Relaxed crystal structures

MnTi2O6 (C2/m), relaxed in r2SCAN+U:
{"group": "C2/m", "cell": {"a": 14.546, "b": 3.01, "c": 3.972, "beta": 104.57}, "sites": [["Mn", "2a", 0, 0, 0], ["Ti", "4i", 0.3288, 0, 0.3397], ["O", "4i", 0.1036, 0, 0.7964], ["O", "4i", 0.2667, 0, 0.752], ["O", "4i", 0.4423, 0, 0.7289]]}
